Relaxed structures: amorphous Co53B26Fe21

A learned potential made each cell by melting and quenching, and DFT then relaxed it at 0 K.

A cell of the glass, with its volume free (B26Co52Fe21), relaxed in r2SCAN:
99
Lattice="9.813 0 0 0 9.813 0 0 0 9.813" pbc="T T T"
Co 6.623 0.197 0.089
Co 9.613 2.938 0.067
B 4.168 2.715 0.409
B 2.245 0.222 0.458
Fe 2.044 2.615 0.503
B 2.981 8.215 0.45
Co 4.284 9.764 0.837
Co 5.869 4.015 0.887
Fe 0.739 8.135 0.968
B 4.946 5.813 1.063
Co 6.994 6.167 1.121
B 6.772 8.188 1.363
Co 0.636 0.913 1.617
Co 7.911 1.83 1.579
Co 1.104 5.113 1.575
Co 5.49 1.907 1.7
Co 8.422 4.196 1.656
Fe 2.985 6.424 1.789
Fe 8.476 9.317 1.949
Co 3.654 3.776 2.177
Fe 4.811 7.753 2.177
Co 9.091 6.751 2.314
Co 2.405 8.997 2.338
Co 3.043 1.473 2.377
Co 6.141 9.659 2.536
Co 1.118 3.123 2.639
B 1.312 7.02 2.81
Co 5.329 5.424 2.993
B 7.417 5.421 2.982
B 4.203 9.686 3.044
B 6.935 1.437 3.33
Co 6.963 7.377 3.321
Co 6.782 3.472 3.467
Co 8.936 2.109 3.563
Co 0.222 8.689 3.637
Fe 9.338 4.75 3.84
Co 2.67 5.179 3.845
Co 1.15 0.946 3.925
B 4.597 3.801 4.029
Co 4.995 1.615 4.081
Fe 3.061 7.622 4.083
Co 7.763 9.411 4.2
Co 2.793 2.776 4.372
B 0.697 2.988 4.604
Co 0.866 6.606 4.693
Co 5.206 8.821 4.664
Co 3.116 0.265 4.917
Fe 7.162 5.517 5.171
Co 4.787 6.244 5.172
Co 7.189 1.652 5.301
B 6.633 7.582 5.269
Co 8.688 7.536 5.445
Co 9.255 0.597 5.617
Fe 8.714 3.412 5.728
Co 5.804 3.464 5.692
B 2.597 6.17 5.716
B 5.372 0.667 5.857
Co 1.201 4.481 5.905
Co 3.639 4.256 5.96
B 9.213 5.547 6.035
Fe 1.207 8.983 5.967
Co 1.377 1.89 6.176
Co 3.912 1.931 6.445
Fe 6.985 9.279 6.406
Fe 3.389 8.075 6.491
B 5.44 5.11 6.865
B 2.672 0.434 7.034
Fe 0.86 6.787 7.087
Fe 5.67 7.297 7.131
Co 6.208 1.673 7.469
Co 8.745 1.924 7.525
Co 7.202 4.208 7.453
Fe 3.577 5.856 7.601
Co 8.115 6.583 7.649
Co 9.152 8.945 7.562
Co 2.33 3.304 7.858
Co 9.549 4.325 7.907
B 1.647 5.102 7.884
Fe 4.809 9.566 7.904
B 7.623 0.387 8.163
Co 4.785 3.427 8.212
B 6.968 8.533 8.293
Co 1.04 1.231 8.407
B 3.732 7.798 8.539
Fe 1.924 8.911 8.469
Co 3.354 1.356 8.81
B 0.152 7.666 8.83
Co 5.745 5.545 8.863
Fe 7.254 2.621 9.329
Fe 1.918 6.585 9.306
B 5.251 1.594 9.422
B 1.237 4.449 9.454
B 7.56 4.726 9.485
Co 9.041 0.521 9.63
Co 5.584 7.832 9.587
B 3.984 6.6 9.711
Fe 3.376 4.621 9.802
Fe 9.335 5.84 9.759
Co 8.189 7.988 9.751

A cell of the glass, with its volume free (B26Co54Fe21), relaxed in r2SCAN:
101
Lattice="9.9181 0 0 0 9.9181 0 0 0 9.9181" pbc="T T T"
B 3.05 0.328 0.19
Co 4.992 6.113 0.311
Co 9.622 5.147 0.364
Co 8.641 0.468 0.484
Co 4.766 1.327 0.494
Co 5.55 3.731 0.546
Fe 7.309 5.43 0.608
Fe 8.478 7.88 0.626
Fe 9.683 2.544 0.716
Co 1.827 3.549 0.738
B 0.555 7.549 0.794
B 3.507 7.396 0.921
Co 1.899 5.956 0.975
B 3.73 2.987 1.059
B 5.273 7.881 1.22
Co 7.064 2.078 1.347
Fe 6.494 9.509 1.255
B 8.368 3.897 1.702
Co 3.809 9.249 1.803
Co 2.627 1.438 1.883
Co 3.738 4.781 1.905
Fe 0.497 9.817 1.904
Co 6.842 7.05 2.205
Co 1.957 7.838 2.293
B 5.155 0.762 2.359
B 1.001 2.478 2.442
Fe 9.502 6.856 2.508
Co 6.547 4.398 2.595
Co 0.367 4.471 2.597
Co 4.85 2.707 2.736
Fe 4.394 6.792 2.785
Co 8.185 9.143 2.957
Fe 8.836 2.165 3.051
B 2.307 9.598 3.245
Co 5.598 8.77 3.374
Co 6.675 1.148 3.593
Co 2.551 3.396 3.57
Fe 2.115 5.944 3.69
B 6.357 5.984 3.902
Co 3.904 0.772 4
Co 1.23 1.175 3.994
Co 8.347 4.964 4.005
B 0.544 3.043 4.091
Co 0.63 8.574 4.132
B 9.322 0.321 4.235
Co 4.65 4.934 4.181
B 0.054 6.336 4.4
Co 7.803 7.309 4.442
Co 3.166 8.092 4.375
B 4.348 2.96 4.701
Co 6.496 3.213 4.796
B 8.837 3.225 4.838
B 2.946 4.522 5.224
Fe 6.666 9.388 5.249
Co 0.814 4.615 5.26
Fe 5.275 7.252 5.327
Co 8.1 1.418 5.517
B 3.488 6.232 5.497
B 4.452 9.245 5.452
B 0.395 0.435 5.8
Co 2.417 9.877 5.769
Co 1.286 7.22 5.947
Co 8.914 8.967 5.908
Fe 5.106 1.36 5.972
Fe 2.741 2.421 5.979
Fe 6.648 5.393 5.986
Co 0.349 2.441 6.092
Co 9.093 6.059 6.19
Co 4.561 4.12 6.509
Co 8.206 3.788 6.631
Co 7.212 7.582 6.871
Co 3.357 7.953 6.922
B 7.425 0.184 7.058
Fe 2.301 5.301 7.075
B 1.321 1.131 7.224
B 9.436 7.618 7.244
Co 5.463 9.085 7.263
Co 6.755 2.242 7.356
Co 0.936 9.094 7.615
Co 5.06 6.421 7.697
Co 0.046 4.339 7.925
Fe 3.215 0.453 7.973
Fe 9.107 1.415 7.984
Co 4.48 2.453 8.167
Co 1.816 2.906 8.155
Co 6.141 4.443 8.287
Fe 8.109 5.964 8.338
Co 8.516 8.926 8.385
Co 0.549 6.836 8.724
Co 3.005 6.68 8.838
Co 6.61 0.389 8.955
Fe 3.629 4.409 9.125
B 1.56 4.987 9.101
B 6.211 2.313 9.27
Co 8.009 3.364 9.282
Co 6.536 7.659 9.274
Fe 4.489 8.764 9.368
Fe 1.165 0.961 9.461
B 0.153 8.988 9.649
B 2.967 2.058 9.669
Co 2.086 8.562 9.896

A cell of the glass, with its volume free (B26Co52Fe21), relaxed in r2SCAN:
99
Lattice="9.8296 0 0 0 9.8296 0 0 0 9.8296" pbc="T T T"
Co 4.331 4.284 0.041
Co 6.663 1.891 0.056
Fe 1.019 3.611 0.205
Co 8.668 8.099 0.284
Co 5.714 6.18 0.375
B 6.067 9.722 0.403
B 4.646 0.938 0.477
B 3.688 6.279 0.512
B 9.193 0.483 0.59
Co 1.957 7.622 0.65
Co 1.239 1.243 0.776
Fe 4.281 8.411 0.862
Co 6.881 4.148 1.015
B 8.081 6.284 1.035
Fe 8.796 2.568 1.2
Fe 2.002 5.372 1.398
B 0.066 6.891 1.354
Fe 6.642 7.98 1.487
B 2.454 9.495 1.468
B 3.333 1.252 1.645
Co 4.986 2.626 1.592
Fe 7.684 0.33 1.859
Co 9.38 5.035 1.983
Fe 0.467 8.95 2
B 6.975 2.277 2.141
Co 2.774 3.271 2.11
Co 4.704 5.091 2.238
B 3.429 6.762 2.218
Co 5.196 0.103 2.334
B 9.633 1.088 2.355
B 7.995 3.842 2.75
Co 6.967 5.701 2.725
Co 0.576 2.988 2.841
Fe 8.46 7.534 2.984
Co 1.846 0.936 3.059
Co 1.047 6.81 3.178
B 1.389 4.739 3.26
B 6.751 8.998 3.335
Fe 5.294 7.319 3.445
Fe 2.985 8.476 3.363
Co 6.183 3.427 3.538
Co 4.196 1.778 3.622
B 4.214 3.859 3.796
Co 8.466 2.293 3.914
Co 3.096 5.591 3.902
Co 8.857 9.786 3.924
Fe 6.54 1.111 4.184
Co 2.407 3.138 4.537
B 7.234 6.539 4.516
Co 1.008 8.985 4.633
Co 8.043 4.688 4.727
Co 4.961 9.333 4.769
Co 5.503 5.189 4.962
Co 2.905 0.649 5.099
Co 0.654 1.704 5.089
Fe 0.632 4.672 5.194
Co 9.201 6.893 5.241
Fe 7.437 8.537 5.216
B 7.01 2.962 5.316
Fe 1.832 7.013 5.483
Fe 4.83 2.931 5.664
Co 4.334 7.051 5.693
Co 2.946 4.709 6.305
B 0.301 8.295 6.448
Fe 8.848 0.354 6.459
B 4.628 0.896 6.498
Co 8.758 2.878 6.507
Co 6.59 1.33 6.579
Fe 6.736 6.559 6.568
Co 5.888 8.77 6.839
Co 3.49 8.953 6.811
Co 1.402 0.076 6.891
Co 6.841 4.185 6.942
Fe 2.83 2.084 6.981
Co 9.03 5.354 7.033
B 0.584 1.875 7.06
B 2.994 6.553 7.123
B 1.257 5.71 7.197
Co 4.856 5.266 7.641
Co 8.561 7.89 7.605
Co 1.042 3.74 7.716
Co 1.513 7.625 7.943
Co 5.093 2.7 8.044
B 7.298 2.473 8.062
B 3.335 3.764 8.14
Co 5.003 0.345 8.474
Fe 4.138 7.447 8.542
Fe 7.632 0.136 8.643
B 1.48 1.558 8.565
Co 9.299 1.838 8.778
Co 2.543 5.501 8.798
Co 7.509 6.009 8.839
B 6.289 4.079 8.924
Co 6.369 8.07 8.948
Co 0.281 9.431 8.874
Co 8.495 3.957 9.003
Fe 2.713 9.631 9.075
Co 0.157 5.938 9.287
Co 3.218 2.203 9.549

A cell of the glass, with its volume free (B26Co54Fe21), relaxed in r2SCAN:
101
Lattice="9.8975 0 0 0 9.8975 0 0 0 9.8975" pbc="T T T"
Co 2.521 6.724 0.037
Co 8.023 2.375 0.227
Co 0.46 3.361 0.181
B 6.36 1.122 0.252
B 4.227 5.555 0.347
Co 6.327 5.845 0.349
B 8.326 6.814 0.326
Co 2.674 0.504 0.386
B 0.776 7.786 0.56
Co 2.613 4.308 1.015
Fe 8.144 0.111 1.136
B 1.744 2.137 1.257
Co 0.567 5.791 1.255
Co 4.909 0.145 1.422
B 8.904 3.815 1.549
Fe 4.781 7.39 1.527
Fe 6.703 3.788 1.609
B 7.119 7.281 1.576
Co 4.034 2.384 1.701
B 3.216 6.124 1.81
Fe 0.643 9.664 1.918
Co 9.059 7.901 2.023
Co 8.276 5.631 2.13
Co 9.473 1.995 2.221
Co 6.69 1.537 2.294
Fe 4.65 4.687 2.252
Co 1.924 7.606 2.456
Co 2.704 0.553 2.633
Co 6.549 8.8 2.667
Co 1.821 2.726 3.132
Co 6.31 6.152 3.142
Fe 2.097 5.192 3.205
B 0.213 6.483 3.197
Co 9.845 4.329 3.268
Co 4.103 8.814 3.342
B 5.584 2.996 3.384
Fe 8.299 0.288 3.781
Co 4.739 1.218 3.776
Fe 7.69 3.442 3.791
Co 4.047 6.393 3.927
Co 0.753 0.725 4.119
B 2.185 8.987 4.071
B 9.885 2.55 4.177
Co 3.735 3.617 4.24
B 5.499 4.634 4.243
B 5.585 7.783 4.182
Co 0.204 8.33 4.232
B 6.624 1.693 4.334
Fe 7.84 7.552 4.26
Fe 2.818 1.38 5.046
Co 9.445 5.956 5.025
Fe 1.928 6.803 5.032
Fe 6.071 9.64 5.039
Co 1.458 4.155 5.16
Co 7.048 5.13 5.431
Co 9.143 3.705 5.634
Fe 3.923 8.333 5.644
B 9.516 9.842 5.614
Fe 5.588 3.009 5.725
Co 7.921 1.553 5.941
Co 4.432 5.325 6.133
Co 5.993 7.176 6.1
Co 1.727 9.279 6.108
Co 0.702 1.94 6.166
B 7.964 6.835 6.262
Co 7.846 8.964 6.475
Co 4.501 1.038 6.646
Co 3 3.142 6.648
B 2.467 5.161 6.553
B 0.818 5.813 6.614
B 7.436 3.566 6.681
Fe 9.852 7.767 6.712
B 6.453 0.648 6.925
Co 8.744 5.278 7.264
Fe 2.492 7.102 7.447
Fe 9.751 0.312 7.625
Co 5.559 8.906 7.609
B 3.463 9.175 7.567
Co 1.009 4.16 7.721
Co 2.357 0.954 7.764
Co 6.268 4.939 7.752
Co 6.392 2.425 8.028
B 4.417 2.794 7.95
Co 8.865 2.789 7.97
B 0.874 2.237 8.212
Co 7.497 7.14 8.245
Co 3.348 4.898 8.398
Fe 4.891 6.743 8.501
Co 7.55 0.423 8.6
Co 0.345 6.511 8.736
Co 1.545 8.797 8.784
Co 4.655 0.992 9.058
Co 2.664 2.691 9.208
B 6.826 3.872 9.406
Co 9.077 8.569 9.384
B 1.476 4.99 9.452
Co 3.878 8.612 9.493
Fe 8.58 4.858 9.562
Co 4.913 3.687 9.735
Fe 0.347 1.017 9.782
Fe 6.34 8.622 9.874
